Relaxed structures: Zr4AlSn

In Zr4AlSn, every Al atom was replaced by Mg, Si or Zn. Each began in the structure of Zr4AlSn, and the atoms and the lattice relaxed within its symmetry.

Zr4AlSn (I422), relaxed in PBEsol:
{"group": "I422", "cell": {"a": 6.801, "c": 5.521}, "sites": [["Al", "2a", 0, 0, 0], ["Sn", "2b", 0, 0, 0.5], ["Zr", "8j", 0.1503, 0.3497, 0.75]]}

Zr4MgSn (I422), relaxed in PBEsol:
{"group": "I422", "cell": {"a": 6.877, "c": 5.572}, "sites": [["Mg", "2a", 0, 0, 0], ["Sn", "2b", 0, 0, 0.5], ["Zr", "8j", 0.1465, 0.3535, 0.75]]}

Zr4SiSn (I422), relaxed in PBEsol:
{"group": "I422", "cell": {"a": 6.724, "c": 5.457}, "sites": [["Si", "2a", 0, 0, 0], ["Sn", "2b", 0, 0, 0.5], ["Zr", "8j", 0.1531, 0.3469, 0.75]]}

Zr4ZnSn (I422), relaxed in PBEsol:
{"group": "I422", "cell": {"a": 6.773, "c": 5.466}, "sites": [["Sn", "2b", 0, 0, 0.5], ["Zn", "2a", 0, 0, 0], ["Zr", "8j", 0.15, 0.35, 0.75]]}

Zr4MgSn (I422), held on the lattice of Zr4AlSn, relaxed in r2SCAN:
{"group": "I422", "cell": {"a": 6.898, "c": 5.539}, "sites": [["Mg", "2a", 0, 0, 0], ["Sn", "2b", 0, 0, 0.5], ["Zr", "8j", 0.1467, 0.3533, 0.75]]}

Zr4MgSn (I422), held on the lattice of Zr4AlSn, relaxed in PBEsol:
{"group": "I422", "cell": {"a": 6.801, "c": 5.521}, "sites": [["Mg", "2a", 0, 0, 0], ["Sn", "2b", 0, 0, 0.5], ["Zr", "8j", 0.1462, 0.3538, 0.75]]}
